Relaxed crystal structures

MnSb2O6 (P-31m), relaxed in PBE:
{"group": "P-31m", "cell": {"a": 5.276, "c": 4.7}, "sites": [["Mn", "1a", 0, 0, 0], ["Sb", "2d", "1/3", "2/3", 0.5], ["O", "6k", 0.3549, 0, 0.2677]]}

Mn2O(PO4) (I41/amd), relaxed in PBE:
{"group": "I4_1/amd", "origin": 2, "cell": {"a": 5.501, "c": 12.325}, "sites": [["Mn", "8d", 0, 0, 0.5], ["P", "4a", 0, 0.75, 0.125], ["O", "4b", 0, 0.25, 0.375], ["O", "16h", 0, 0.5139, 0.1938]]}

Li4SbO5 (P-1), relaxed in PBE:
{"group": "P-1", "cell": {"a": 5.165, "b": 7.985, "c": 5.21, "alpha": 101.48, "beta": 101.01, "gamma": 108.37}, "sites": [["Sb", "2i", 0.2023, 0.2082, 0.1092], ["Li", "2i", 0.8149, 0.3235, 0.4529], ["Li", "2i", 0.3923, 0.4026, 0.7005], ["Li", "2i", 0.5872, 0.1038, 0.7728], ["Li", "1c", 0, 0.5, 0], ["Li", "1b", 0, 0, 0.5], ["O", "2i", 0.8188, 0.0379, 0.1345], ["O", "2i", 0.5718, 0.3411, 0.0503], ["O", "2i", 0.18, 0.4301, 0.3382], ["O", "2i", 0.4005, 0.1577, 0.4339], ["O", "2i", 0.0072, 0.2519, 0.7749]]}

Li2SbO4 (Imma), relaxed in PBE:
{"group": "Imma", "cell": {"a": 5.746, "b": 6.222, "c": 8.821}, "sites": [["Sb", "4a", 0, 0, 0], ["Li", "4d", 0.25, 0.25, 0.75], ["Li", "4e", 0, 0.25, 0.3575], ["O", "8h", 0, 0.9936, 0.2243], ["O", "8i", 0.2329, 0.25, -0.0039]]}

Mg3SbO6 (R3), relaxed in PBE:
{"group": "R3", "cell": {"a": 5.235, "c": 14.166}, "sites": [["Sb", "3a", 0, 0, 0.16], ["Mg", "3a", 0, 0, 0.368], ["Mg", "3a", 0, 0, 0.6557], ["Mg", "3a", 0, 0, 0.8615], ["O", "9b", 0.2928, -0.0047, 0.255], ["O", "9b", 0.6805, 0.9823, 0.7592]]}
